Relaxed point defects in TaSbO5 (P21/c)

Each is one defect in a periodic cell, named by the atoms that it adds and removes. Nearby atoms may have rearranged, and its site needn't be the most stable one. Unless it was free, the lattice is the bulk crystal's, which may come from another functional.

One interstitial Sb atom (O80Sb17Ta16, charge +3), loosely relaxed in r2SCAN:
113
Lattice="-2.6289 0 10.6419 -1.3144 -9.6693 5.3209 11.4912 0 5.304" pbc="T T T"
O 3.905 -0.796 2.367
O 1.075 -1.485 2.841
Ta 0.461 -4.831 3.878
O 2.198 -4.085 3.946
Sb 3.927 -0.066 4.122
O -0.61 -3.275 4.633
O 5.84 -0.781 4.629
O 3.253 -1.647 4.992
O 0.41 -5.753 5.487
O 0.43 -0.89 5.469
O 6.861 -3.198 5.622
O 4.323 -4.036 5.93
O 10.72 -1.555 5.977
Sb 6.199 -4.847 6.36
Ta -0.148 -2.39 6.495
O 1.548 -7.985 6.646
Ta -0.19 -7.239 6.603
O 1.554 -3.203 6.607
O 7.933 -0.735 6.629
Sb 3.289 -7.182 6.735
Sb 3.285 -2.387 6.744
Ta 9.683 -0.001 6.689
O 5.193 -1.564 7.204
O -1.237 -8.799 7.281
O 5.19 -6.454 7.29
O -1.187 -3.989 7.307
O 2.63 -5.624 7.685
O 2.622 -0.832 7.694
O 9.055 -3.358 7.814
O -0.208 -1.544 8.147
O -0.246 -6.297 8.188
O 6.28 -3.953 8.192
O 3.627 -8.125 8.569
O 10.046 -5.704 8.645
O 3.741 -3.217 8.566
O 10.081 -0.821 8.619
Sb 5.45 -7.485 9.078
Sb 5.504 -2.165 9.055
Ta -0.837 -9.588 9.174
O 7.253 -6.522 9.205
Ta -0.864 -0.057 9.195
O 0.902 -8.871 9.298
O 0.956 -4.051 9.343
Ta 9.148 -2.326 9.335
O 7.338 -1.686 9.308
Ta 9.225 -7.341 9.371
Ta -0.765 -4.789 9.357
Sb 2.707 -4.836 9.421
Sb 2.57 -0.029 9.43
O 4.79 -5.667 9.873
Sb 6.725 -4.804 9.893
O -1.91 -8.106 9.955
O -1.892 -3.293 9.964
O 4.479 -0.773 9.987
O 1.951 -1.612 10.346
O 8.341 -8.721 10.425
O 2.169 -6.439 10.364
O 8.388 -4.029 10.396
O 5.615 -3.352 10.669
O -0.897 -0.929 10.815
O 5.583 -8.021 10.898
O -0.83 -5.783 10.874
O 2.997 -8.855 11.257
O 9.401 -6.394 11.31
O 3.036 -3.95 11.265
O 9.397 -1.635 11.307
Sb 4.884 -9.585 11.781
O 6.686 -5.473 11.766
O 0.226 -8.035 11.936
Ta -1.55 -7.343 11.899
Ta -1.534 -2.442 11.899
O 6.585 -0.808 11.925
O 0.217 -3.169 11.96
Sb 1.957 -7.235 12.095
Sb 4.735 -4.814 12.088
Sb 1.958 -2.352 12.106
Ta 8.349 -0.126 12.058
Ta 8.639 -4.872 12.326
O -2.585 -8.87 12.602
O -2.575 -3.992 12.619
O 3.884 -1.617 12.627
O 3.855 -6.531 12.687
O 1.314 -5.628 12.965
O 7.749 -8.163 13.111
O 7.746 -3.332 13.099
O -1.573 -6.365 13.476
O 4.875 -8.978 13.593
O 5.021 -3.981 13.744
O 2.306 -8.118 13.936
O 2.374 -3.266 13.914
O 8.733 -5.702 14.033
O 8.745 -0.878 13.963
Sb 4.192 -7.403 14.502
Sb 4.206 -2.403 14.524
O -0.472 -8.899 14.589
O 5.933 -6.561 14.579
Sb 1.313 -4.887 14.722
Ta 7.697 -2.406 14.738
O 5.973 -1.64 14.655
Ta 7.674 -7.329 14.762
O 3.207 -5.709 15.233
O -3.204 -8.118 15.267
O 0.617 -6.453 15.622
O 7.059 -8.827 15.775
O 7.085 -3.939 15.774
O 4.264 -8.075 16.276
O 1.666 -8.835 16.597
O 8.1 -6.433 16.634
Sb 3.533 -9.641 17.142
O 5.309 -5.592 17.3
Ta 7.087 -4.885 17.362
O 6.424 -8.21 18.412
O 3.68 -8.96 18.912

One interstitial Sb atom (O80Sb17Ta16, charge +1), loosely relaxed in r2SCAN:
113
Lattice="-2.6289 0 10.6419 -1.3144 -9.6693 5.3209 11.4912 0 5.304" pbc="T T T"
O 3.918 -0.74 2.368
O 1.122 -1.477 2.817
Ta 0.536 -4.848 3.962
O 2.299 -4.12 4.049
O -0.556 -3.304 4.64
O 5.85 -0.781 4.634
O 3.252 -1.594 4.935
O 0.518 -5.773 5.549
O 6.967 -3.109 5.539
O 0.443 -0.969 5.486
O 10.758 -1.558 5.998
O 4.178 -3.975 6.128
Sb 6.753 -4.892 6.273
O 1.465 -8.107 6.643
Ta -0.269 -7.252 6.597
Ta -0.214 -2.474 6.611
O 7.973 -0.753 6.616
Sb 3.226 -7.432 6.718
O 1.58 -3.126 6.721
Sb 3.268 -2.195 6.705
Ta 9.728 -0.021 6.701
O -1.245 -8.803 7.313
O -1.301 -3.989 7.271
O 5.222 -1.492 7.273
O 5.107 -6.565 7.42
O 2.66 -5.777 7.597
O 2.571 -0.695 7.66
O 9.064 -3.378 7.778
Sb 4.305 -4.832 8.038
O -0.213 -1.452 8.141
O -0.195 -6.293 8.179
O 6.075 -3.974 8.262
O 3.758 -2.966 8.519
O 3.666 -8.148 8.627
O 10.112 -0.868 8.641
O 10.183 -5.69 8.691
Ta -0.856 -9.653 9.248
Sb 5.615 -7.444 9.198
O 7.305 -6.534 9.246
Ta -1.123 -4.888 9.235
Sb 5.637 -2.255 9.169
O 0.893 -8.898 9.322
Ta 9.091 -7.206 9.338
O 7.395 -1.592 9.277
O 0.462 -3.83 9.361
Ta 9.146 -2.426 9.355
Sb 2.647 -9.661 9.452
Sb 2.631 -0.085 9.454
Sb 2.068 -4.742 9.753
O 4.681 -5.722 9.866
O -1.894 -8.123 9.957
O -2.008 -3.301 10.024
O 4.565 -0.741 9.952
O 1.856 -6.529 10.421
O 8.343 -3.901 10.404
O 2.047 -1.688 10.375
O 8.435 -8.71 10.462
O -0.82 -5.782 10.819
O 5.427 -3.181 10.835
O -0.834 -0.937 10.783
O 5.625 -8.054 10.971
O 3.014 -8.842 11.293
O 9.426 -6.374 11.315
O 9.444 -1.588 11.312
O 2.907 -4.015 11.516
Sb 4.917 -9.638 11.796
Sb 4.832 -4.758 11.791
Ta -1.496 -7.31 11.892
O 6.569 -5.552 11.913
Ta -1.463 -2.402 11.875
O 6.638 -0.786 11.896
O 0.235 -8.071 12.009
Ta 8.332 -4.833 11.985
O 0.29 -3.155 12.008
Ta 8.415 -0.078 12.058
Sb 1.962 -7.259 12.168
Sb 2 -2.32 12.205
O 3.872 -6.463 12.543
O -2.549 -8.827 12.615
O 3.88 -1.546 12.629
O -2.424 -3.979 12.67
O 7.741 -8.196 13.13
O 1.283 -5.677 13.052
O 7.742 -3.329 13.111
O -1.498 -6.354 13.484
O 4.941 -3.98 13.528
O 4.954 -8.895 13.561
O 8.652 -5.703 13.93
O 2.361 -8.128 13.952
O 2.36 -3.189 14.048
O 8.789 -0.861 13.982
Sb 4.231 -7.33 14.398
Sb 4.272 -2.399 14.432
Ta -2.174 -9.611 14.544
O 5.95 -6.512 14.608
O 6.005 -1.594 14.575
O -0.392 -8.913 14.697
Ta 7.69 -7.291 14.724
Ta 7.728 -2.377 14.706
Sb 1.407 -4.92 14.803
O 3.297 -5.662 15.092
O -3.199 -8.092 15.283
O 0.784 -6.53 15.689
O 7.069 -8.763 15.807
O 7.029 -3.898 15.776
O 4.2 -7.994 16.214
O 1.69 -8.938 16.611
O 8.229 -6.391 16.575
Sb 3.62 -9.606 17.111
O 5.754 -5.826 17.325
Ta 7.339 -4.807 17.354
O 6.456 -8.233 18.453
O 3.67 -8.943 18.884

One interstitial Sb atom (O80Sb17Ta16, charge +2, atomic moments summing to 0.9 μB), loosely relaxed in r2SCAN:
113
Lattice="-2.6289 0 10.6419 -1.3144 -9.6693 5.3209 11.4912 0 5.304" pbc="T T T"
O 3.938 -0.702 2.355
O 1.127 -1.479 2.818
Ta 0.506 -4.861 3.949
O 2.257 -4.091 4.05
O -0.551 -3.309 4.648
O 5.876 -0.766 4.622
O 3.299 -1.584 4.914
O 0.506 -5.78 5.54
O 0.472 -0.983 5.487
O 6.913 -3.134 5.577
O 10.757 -1.568 6.004
O 4.258 -4.029 6.136
Sb 6.578 -4.845 6.318
O 1.428 -8.141 6.627
Sb 3.186 -7.473 6.641
Ta -0.288 -7.247 6.608
Ta -0.188 -2.482 6.617
O 7.979 -0.766 6.612
O 1.631 -3.138 6.728
Sb 3.3 -2.172 6.69
Ta 9.735 -0.033 6.713
O 5.248 -1.49 7.24
O -1.248 -8.802 7.327
O 5.257 -6.345 7.331
O -1.291 -3.99 7.273
O 2.633 -5.856 7.576
O 2.598 -0.669 7.634
O 9.042 -3.381 7.794
Sb 4.173 -4.839 8.13
O 6.045 -4.032 8.115
O -0.196 -1.457 8.141
O -0.18 -6.285 8.192
O 3.779 -2.934 8.524
O 3.742 -8.099 8.552
O 10.125 -0.872 8.649
O 10.148 -5.699 8.681
Sb 5.653 -2.24 9.118
Sb 5.667 -7.417 9.166
Ta -1.144 -4.887 9.229
Ta -0.839 -9.657 9.252
O 0.911 -8.888 9.324
Ta 9.108 -7.241 9.349
O 7.342 -6.504 9.272
O 7.41 -1.599 9.262
Sb 2.679 -9.624 9.436
O 0.457 -3.814 9.37
Ta 9.167 -2.429 9.37
Sb 2.647 -0.097 9.444
Sb 2.042 -4.733 9.801
O 4.681 -5.75 9.869
O 4.584 -0.752 9.941
O -1.894 -8.128 9.969
O -2.016 -3.303 10.021
O 1.869 -6.528 10.438
O 8.343 -3.896 10.414
O 2.049 -1.695 10.366
O 8.434 -8.731 10.463
O 5.457 -3.251 10.729
O -0.856 -5.778 10.82
O -0.839 -0.962 10.786
O 5.64 -8.03 10.946
O 3.041 -8.816 11.275
O 9.424 -6.38 11.323
O 9.469 -1.594 11.324
O 2.919 -4.004 11.496
Sb 4.947 -9.607 11.781
Sb 4.846 -4.762 11.794
Ta -1.506 -7.317 11.895
O 6.578 -5.561 11.927
Ta -1.48 -2.423 11.884
O 6.655 -0.817 11.907
O 0.234 -8.052 12.02
Ta 8.336 -4.836 11.989
O 0.289 -3.159 12.019
Ta 8.427 -0.089 12.061
Sb 1.972 -7.26 12.193
Sb 1.995 -2.299 12.198
O -2.543 -8.834 12.624
O 3.871 -6.441 12.605
O -2.489 -3.988 12.649
O 3.89 -1.556 12.623
O 7.733 -8.207 13.13
O 1.307 -5.658 13.052
O 7.737 -3.337 13.122
O -1.504 -6.35 13.481
O 4.933 -3.981 13.532
O 4.962 -8.899 13.557
O 8.651 -5.715 13.938
O 2.379 -8.115 13.969
O 2.356 -3.188 14.043
O 8.787 -0.868 13.99
Sb 4.258 -7.341 14.428
Sb 4.257 -2.407 14.438
Ta -2.169 -9.625 14.557
O 5.963 -6.501 14.634
O 5.986 -1.617 14.615
O -0.385 -8.923 14.706
Ta 7.695 -7.31 14.727
Ta 7.726 -2.382 14.712
Sb 1.36 -4.895 14.796
O 3.282 -5.638 15.248
O -3.194 -8.103 15.288
O 0.75 -6.533 15.64
O 7.068 -8.788 15.799
O 7.022 -3.907 15.798
O 4.22 -8.001 16.231
O 1.712 -8.937 16.588
O 8.16 -6.409 16.611
Sb 3.637 -9.626 17.102
O 5.537 -5.744 17.351
Ta 7.27 -4.829 17.368
O 6.455 -8.224 18.435
O 3.706 -8.923 18.865

O in place of one Ta atom (O81Sb16Ta15, charge -1), loosely relaxed in r2SCAN:
112
Lattice="-2.6289 0 10.6419 -1.3144 -9.6693 5.3209 11.4912 0 5.304" pbc="T T T"
O 3.972 -0.782 2.397
O 1.175 -1.453 2.793
Ta 0.365 -4.858 3.783
O 2.201 -4.122 4.025
Sb 3.986 -0.049 4.153
O -0.6 -3.27 4.624
O 5.868 -0.822 4.663
O 3.303 -1.617 5.061
O 0.463 -5.737 5.513
O 0.459 -0.943 5.452
O 6.889 -3.214 5.577
O 4.32 -4.002 5.976
O 10.733 -1.627 5.983
Ta -0.179 -7.22 6.507
Sb 6.177 -4.765 6.485
Ta -0.185 -2.444 6.515
O 7.953 -0.721 6.637
O 1.581 -8.006 6.663
O 1.584 -3.151 6.667
Sb 3.309 -7.205 6.815
Sb 3.319 -2.357 6.813
O -1.199 -8.835 7.266
O 5.202 -6.426 7.32
O -1.244 -3.965 7.287
O 5.202 -1.587 7.329
O 2.643 -5.627 7.719
O 8.921 -3.256 7.666
O 2.639 -0.79 7.723
O -0.236 -1.485 8.104
O -0.219 -6.336 8.155
O 6.214 -4.038 8.242
O 3.689 -8.072 8.632
O 3.674 -3.227 8.637
O 10.114 -0.896 8.63
O 10.106 -5.71 8.829
Sb 5.56 -7.291 9.149
Ta -0.82 -9.629 9.187
Ta -0.849 -4.829 9.201
Sb 5.57 -2.46 9.153
O 0.951 -8.905 9.32
Ta 9.072 -7.205 9.337
O 7.286 -6.495 9.291
O 0.918 -4.074 9.288
Ta 9.089 -2.431 9.348
O 7.305 -1.678 9.295
Sb 2.655 -4.869 9.465
Sb 2.694 -0.04 9.471
O -1.851 -8.141 9.889
O 4.54 -5.648 9.978
O -1.991 -3.316 9.966
O 4.565 -0.808 9.985
O 8.45 -8.768 10.435
O 1.99 -6.44 10.369
O 2.004 -1.603 10.378
O 8.396 -3.909 10.468
O -0.869 -0.944 10.716
O -0.821 -5.73 10.804
O 5.581 -8.036 10.898
O 5.575 -3.209 10.904
O 3.029 -8.844 11.29
O 3.016 -3.999 11.288
O 9.409 -1.572 11.258
O 9.404 -6.414 11.351
Sb 4.91 -9.607 11.812
Ta -1.574 -7.249 11.832
Sb 4.889 -4.785 11.804
O 0.257 -8.006 11.93
O 0.286 -3.151 11.942
Ta -1.518 -2.466 11.9
O 6.622 -5.58 11.954
O 6.636 -0.744 11.964
Ta 8.411 -9.612 12.075
Sb 1.964 -7.203 12.116
Ta 8.402 -4.861 12.054
Sb 2.005 -2.357 12.129
O -2.544 -8.859 12.573
O 3.866 -6.42 12.634
O 3.899 -1.585 12.648
O -2.382 -3.935 12.694
O 1.313 -5.631 13.035
O 7.788 -8.158 13.12
O 7.726 -3.408 13.248
O -1.518 -6.399 13.482
O 4.916 -8.85 13.56
O 4.916 -4.038 13.558
O 8.752 -0.834 13.919
O 2.36 -8.071 13.951
O 8.781 -5.68 13.974
O 2.357 -3.232 13.95
Ta -2.106 -9.607 14.514
Sb 4.229 -7.277 14.46
Sb 4.24 -2.467 14.463
O -0.349 -8.902 14.635
O 5.96 -6.473 14.613
Ta 7.849 -2.255 14.703
O 5.998 -1.74 14.682
Ta 7.741 -7.166 14.771
Sb 1.293 -4.883 14.785
O -3.181 -8.111 15.256
O 3.206 -5.639 15.298
O 7.046 -8.791 15.679
O 0.685 -6.476 15.706
O 6.743 -4.128 16.066
O 4.267 -8.019 16.221
O 8.219 -6.547 16.532
O 1.72 -8.845 16.621
Sb 3.599 -9.601 17.133
O 6.629 -4.551 17.205
Ta 7.098 -9.653 17.282
O 5.313 -5.611 17.312
O 6.465 -8.162 18.387
O 3.623 -8.866 18.888

O in place of one Ta atom (O81Sb16Ta15, charge -3), loosely relaxed in r2SCAN:
112
Lattice="-2.6289 0 10.6419 -1.3144 -9.6693 5.3209 11.4912 0 5.304" pbc="T T T"
O 3.954 -0.789 2.394
O 1.178 -1.469 2.814
Ta 0.357 -4.835 3.818
O 2.211 -4.13 4.049
Sb 3.972 -0.041 4.147
O 5.854 -0.792 4.644
O -0.585 -3.263 4.657
O 3.308 -1.611 5.066
O 0.474 -5.747 5.529
O 0.468 -0.941 5.484
O 6.882 -3.117 5.556
O 4.367 -3.998 5.978
O 10.709 -1.653 6.011
Ta -0.172 -7.234 6.531
Sb 6.33 -4.716 6.477
Ta -0.203 -2.446 6.555
O 7.942 -0.702 6.639
O 1.597 -8.005 6.673
O 1.587 -3.149 6.676
Sb 3.322 -7.192 6.821
Sb 3.333 -2.379 6.812
O -1.184 -8.841 7.269
O 5.2 -6.442 7.327
O -1.221 -3.993 7.305
O 5.208 -1.578 7.322
O 2.64 -5.615 7.719
O 2.65 -0.799 7.718
O 8.713 -3.177 7.836
O -0.201 -6.35 8.172
O -0.203 -1.51 8.162
O 6.167 -4.035 8.264
O 3.672 -8.077 8.639
O 10.142 -0.866 8.643
O 3.667 -3.213 8.651
O 10.117 -5.716 8.853
Sb 5.559 -7.282 9.136
Ta -0.839 -9.648 9.212
O 7.293 -6.481 9.235
Ta -0.862 -4.845 9.23
Sb 5.599 -2.426 9.169
O 0.939 -8.903 9.322
O 0.906 -4.072 9.3
Ta 9.066 -2.417 9.337
Ta 9.085 -7.203 9.36
Sb 2.65 -4.847 9.46
O 7.273 -1.586 9.466
Sb 2.663 -0.044 9.464
O -1.844 -8.148 9.9
O 4.53 -5.647 9.977
O -1.947 -3.32 9.977
O 4.541 -0.797 9.986
O 1.984 -6.427 10.363
O 1.986 -1.61 10.378
O 8.447 -8.754 10.467
O 8.405 -3.911 10.509
O -0.809 -5.752 10.826
O -0.873 -0.942 10.778
O 5.58 -8.025 10.888
O 5.538 -3.204 10.912
O 3.014 -8.827 11.286
O 2.998 -4.001 11.291
O 9.414 -6.429 11.363
O 9.448 -1.558 11.416
Sb 4.896 -9.6 11.797
Sb 4.886 -4.791 11.797
O 0.25 -8.015 11.938
Ta -1.593 -7.257 11.878
O 6.619 -5.583 11.948
Ta -1.539 -2.481 11.916
O 0.272 -3.17 11.955
O 6.609 -0.741 12.002
Ta 8.404 -0.036 12.025
Ta 8.414 -9.643 12.089
Sb 1.947 -7.194 12.109
Ta 8.408 -4.872 12.061
Sb 1.985 -2.364 12.128
O -2.541 -8.86 12.621
O 3.853 -6.426 12.613
O 3.875 -1.568 12.629
O -2.388 -3.945 12.717
O 1.31 -5.626 13.044
O 7.803 -8.18 13.142
O 7.751 -3.372 13.183
O 4.876 -8.864 13.548
O -1.508 -6.386 13.504
O 4.887 -4.027 13.534
O 2.337 -8.07 13.946
O 2.355 -3.22 13.946
O 8.796 -5.699 13.979
O 8.741 -0.876 14.005
Sb 4.208 -7.28 14.444
Sb 4.25 -2.438 14.434
Ta -2.157 -9.651 14.543
O 5.963 -6.563 14.527
O -0.385 -8.92 14.642
O 5.985 -1.664 14.623
Ta 7.747 -7.189 14.794
Sb 1.319 -4.877 14.804
Ta 7.769 -2.38 14.751
O -3.18 -8.118 15.282
O 3.228 -5.638 15.261
O 6.823 -4.197 15.474
O 7.078 -8.805 15.744
O 0.697 -6.475 15.708
O 4.263 -8.013 16.215
O 8.232 -6.568 16.548
O 1.707 -8.846 16.614
O 6.656 -4.567 16.803
O 5.614 -5.51 16.956
Sb 3.586 -9.591 17.125
O 6.472 -8.177 18.427
O 3.605 -8.867 18.885

O in place of one Ta atom (O81Sb16Ta15, charge -2, atomic moments summing to 0.9 μB), loosely relaxed in r2SCAN:
112
Lattice="-2.6289 0 10.6419 -1.3144 -9.6693 5.3209 11.4912 0 5.304" pbc="T T T"
O 3.974 -0.778 2.388
O 1.182 -1.466 2.819
Ta 0.333 -4.829 3.809
O 2.194 -4.11 4.039
Sb 3.981 -0.042 4.144
O 5.867 -0.801 4.639
O -0.588 -3.252 4.666
O 3.315 -1.613 5.058
O 0.467 -5.739 5.526
O 0.477 -0.933 5.487
O 6.842 -3.161 5.568
O 4.316 -4.007 5.97
O 10.723 -1.649 6.012
Ta -0.173 -7.22 6.527
Sb 6.196 -4.741 6.451
Ta -0.204 -2.43 6.556
O 7.952 -0.712 6.634
O 1.594 -8.001 6.669
O 1.585 -3.143 6.685
Sb 3.319 -7.198 6.808
Sb 3.316 -2.357 6.809
O -1.185 -8.835 7.271
O 5.227 -6.416 7.298
O -1.233 -3.976 7.314
O 5.202 -1.589 7.311
O 2.657 -5.618 7.712
O 2.651 -0.783 7.721
O 8.903 -3.174 7.799
O -0.207 -6.34 8.175
O 6.235 -4.048 8.22
O -0.206 -1.494 8.168
O 3.696 -8.058 8.622
O 3.69 -3.226 8.632
O 10.149 -0.838 8.658
O 10.108 -5.711 8.843
Sb 5.571 -7.281 9.134
Sb 5.594 -2.455 9.137
Ta -0.831 -9.639 9.213
Ta -0.855 -4.84 9.226
O 0.954 -8.9 9.317
O 7.296 -6.481 9.259
O 0.919 -4.076 9.297
Ta 9.075 -2.406 9.333
Ta 9.082 -7.208 9.363
O 7.266 -1.613 9.386
Sb 2.655 -4.86 9.458
Sb 2.689 -0.04 9.47
O -1.834 -8.135 9.904
O 4.542 -5.647 9.964
O -1.984 -3.323 9.984
O 4.552 -0.807 9.981
O 1.998 -6.438 10.362
O 2 -1.607 10.373
O 8.453 -8.76 10.465
O 8.399 -3.891 10.511
O -0.811 -5.736 10.829
O -0.87 -0.939 10.764
O 5.582 -8.028 10.883
O 5.559 -3.218 10.883
O 3.03 -8.837 11.28
O 3.012 -4.003 11.282
O 9.413 -6.414 11.368
O 9.455 -1.539 11.425
Sb 4.91 -9.605 11.793
Sb 4.893 -4.79 11.79
O 0.262 -8.013 11.941
Ta -1.579 -7.247 11.879
O 0.281 -3.16 11.948
Ta -1.531 -2.471 11.924
O 6.621 -5.581 11.954
O 6.628 -0.747 11.996
Ta 8.415 -0.009 12.007
Ta 8.422 -9.633 12.095
Sb 1.959 -7.199 12.109
Ta 8.408 -4.856 12.061
Sb 1.995 -2.36 12.122
O -2.539 -8.851 12.624
O 3.863 -6.423 12.621
O 3.893 -1.581 12.633
O -2.38 -3.948 12.705
O 1.316 -5.623 13.029
O 7.798 -8.166 13.127
O 7.734 -3.394 13.238
O 4.894 -8.863 13.542
O -1.509 -6.379 13.508
O 4.89 -4.032 13.533
O 2.354 -8.063 13.947
O 2.35 -3.222 13.944
O 8.788 -5.688 13.997
O 8.741 -0.846 13.993
Sb 4.226 -7.286 14.444
Sb 4.239 -2.457 14.443
Ta -2.116 -9.622 14.548
O 5.973 -6.535 14.561
O -0.354 -8.902 14.652
Ta 7.826 -2.303 14.736
O 5.989 -1.725 14.671
Ta 7.76 -7.197 14.782
Sb 1.281 -4.876 14.781
O -3.178 -8.108 15.28
O 3.204 -5.63 15.277
O 7.074 -8.806 15.718
O 0.691 -6.479 15.696
O 6.614 -4.233 15.668
O 4.266 -8.029 16.203
O 8.234 -6.572 16.548
O 1.719 -8.843 16.619
O 6.534 -4.723 16.847
Sb 3.601 -9.604 17.121
O 5.365 -5.609 17.056
O 6.471 -8.166 18.425
O 3.617 -8.859 18.873

O in place of one Sb atom (O81Sb15Ta16, charge -1), loosely relaxed in r2SCAN:
112
Lattice="-2.6289 0 10.6419 -1.3144 -9.6693 5.3209 11.4912 0 5.304" pbc="T T T"
O 3.825 -0.853 2.374
O 1.061 -1.513 2.829
Ta 0.453 -4.81 3.883
O 2.21 -4.098 3.986
O -0.58 -3.267 4.625
O 5.851 -0.825 4.649
O 3.285 -1.516 5.055
O 0.397 -5.75 5.476
O 0.417 -0.915 5.491
O 6.859 -3.27 5.58
O 4.293 -3.964 5.954
O 10.721 -1.577 5.995
Sb 6.141 -4.847 6.523
Ta -0.198 -2.469 6.528
O 1.618 -7.926 6.643
Ta -0.134 -7.28 6.583
O 1.578 -3.131 6.624
O 7.933 -0.714 6.6
Sb 3.318 -2.325 6.781
Ta 9.723 -0.033 6.753
Sb 3.424 -7.15 6.916
O 5.236 -6.431 7.177
O -1.22 -8.823 7.277
O -1.225 -3.995 7.285
O 5.195 -1.551 7.316
O 2.613 -5.594 7.739
O 2.626 -0.764 7.706
O 9.071 -3.333 7.792
O -0.221 -1.529 8.142
O -0.218 -6.329 8.156
O 6.256 -3.992 8.233
O 3.627 -8.165 8.583
O 3.66 -3.176 8.609
O 10.032 -5.692 8.664
O 10.057 -0.851 8.65
Sb 5.528 -2.462 9.15
Ta -0.863 -9.648 9.217
Ta -0.841 -4.793 9.22
Ta -0.825 -0.022 9.188
O 0.875 -8.915 9.311
O 7.112 -6.736 9.342
O 0.918 -4.083 9.31
O 7.274 -1.651 9.286
Sb 2.663 -9.643 9.38
Ta 9.171 -7.315 9.416
Ta 9.023 -2.406 9.384
O 6.025 -7.558 9.451
Sb 2.678 -4.879 9.498
Sb 2.67 -0.047 9.476
O -1.898 -3.267 9.947
O -1.891 -8.101 9.951
O 4.447 -5.504 10.04
O 4.546 -0.798 9.981
O 8.446 -8.794 10.446
O 1.89 -6.425 10.385
O 8.399 -3.93 10.45
O 1.946 -1.593 10.374
O 5.96 -8.023 10.768
O -0.891 -5.753 10.804
O -0.9 -0.914 10.802
O 5.575 -3.124 10.932
O 3.091 -8.771 11.237
O 9.398 -6.415 11.308
O 2.933 -3.938 11.334
O 9.415 -1.583 11.311
Sb 4.858 -9.654 11.759
Sb 4.86 -4.732 11.759
Ta -1.504 -7.285 11.867
O 6.61 -5.549 11.937
O 0.219 -3.17 11.948
Ta -1.534 -2.453 11.877
O 0.264 -7.989 11.975
O 6.622 -0.728 11.953
Ta 8.397 -0.043 12.034
Sb 2.007 -7.173 12.118
Ta 8.384 -4.882 12.051
Sb 1.964 -2.364 12.125
O -2.541 -8.833 12.608
O 3.869 -6.414 12.624
O -2.559 -3.997 12.614
O 3.827 -1.58 12.672
O 7.772 -8.16 13.112
O 1.273 -5.646 13.053
O 7.763 -3.337 13.115
O 4.988 -8.764 13.429
O -1.57 -6.345 13.464
O 4.911 -4.041 13.533
O 2.368 -8.083 13.931
O 8.763 -5.682 13.973
O 2.311 -3.246 13.969
O 8.756 -0.852 13.969
Sb 4.218 -7.269 14.444
Sb 4.191 -2.509 14.472
O -0.398 -8.935 14.617
O 5.973 -6.501 14.619
O 5.945 -1.727 14.629
Ta 7.736 -7.219 14.712
Ta 7.722 -2.399 14.704
Sb 1.323 -4.911 14.81
O 3.229 -5.634 15.241
O -3.195 -8.099 15.251
O 0.631 -6.449 15.744
O 7.108 -8.76 15.771
O 7.094 -3.93 15.779
O 4.312 -8.077 16.166
O 1.715 -8.843 16.606
O 8.102 -6.412 16.637
Sb 3.554 -9.569 17.156
O 5.296 -5.579 17.313
Ta 7.052 -4.877 17.364
O 6.461 -8.158 18.429
O 3.812 -9.076 19.012
